Relaxed structures from a DFT study of the gas-phase abstraction TaI5 + SiH3 → TaI4 + SiH3I

They can include metastable forms and fragments. Learned potentials proposed many of the starting structures.

The reactants' complex (3 H, 5 I, 1 Si and 1 Ta atoms, doublet), relaxed in ωB97X-D3(BJ):
10
pbc="F F F"
Ta 0.562 -0.91 0.545
I 0.352 -1.89 -1.916
I 0.116 0.686 2.623
I 2.098 1.026 -0.475
I 2.391 -2.439 1.506
I -1.605 -2.281 1.211
Si -1.303 1.516 -0.926
H -0.705 1.423 -2.28
H -0.811 2.655 -0.112
H -1.095 0.215 -0.176
